Relaxed surfaces of TiP2Se6 (R3)

Miller indices refer to the conventional cell with roughly a = 6.2 Å, c = 20.0 Å. A slab's termination, or an adsorbate's site, needn't be the most stable one. Unless it was free, the lattice is the bulk crystal's, which may come from another functional.

A (0001) slab (4 P, 12 Se and 2 Ti atoms), relaxed in r2SCAN+rVV10 with the first 8 atoms held:
18
Lattice="6.3484 0 0 -3.1742 5.4979 0 0 0 24.6942" pbc="T T F"
P 3.174 1.833 10.115
Se 4.412 0.115 10.712
Se 1.068 1.619 10.712
Se 4.042 3.763 10.712
Se -0.858 1.944 13.982
Se 1.92 3.783 13.982
Se -1.062 5.269 13.982
P 0 0 14.562
Se 1.91 0.134 7.337
Se 5.277 1.587 7.337
Se 2.336 3.777 7.337
P 3.174 1.833 7.933
Ti 0 0 9.039
Ti 0 3.665 15.67
P 0 0 16.748
Se 0.844 1.938 17.356
Se -1.918 3.798 17.356
Se 1.074 5.259 17.356
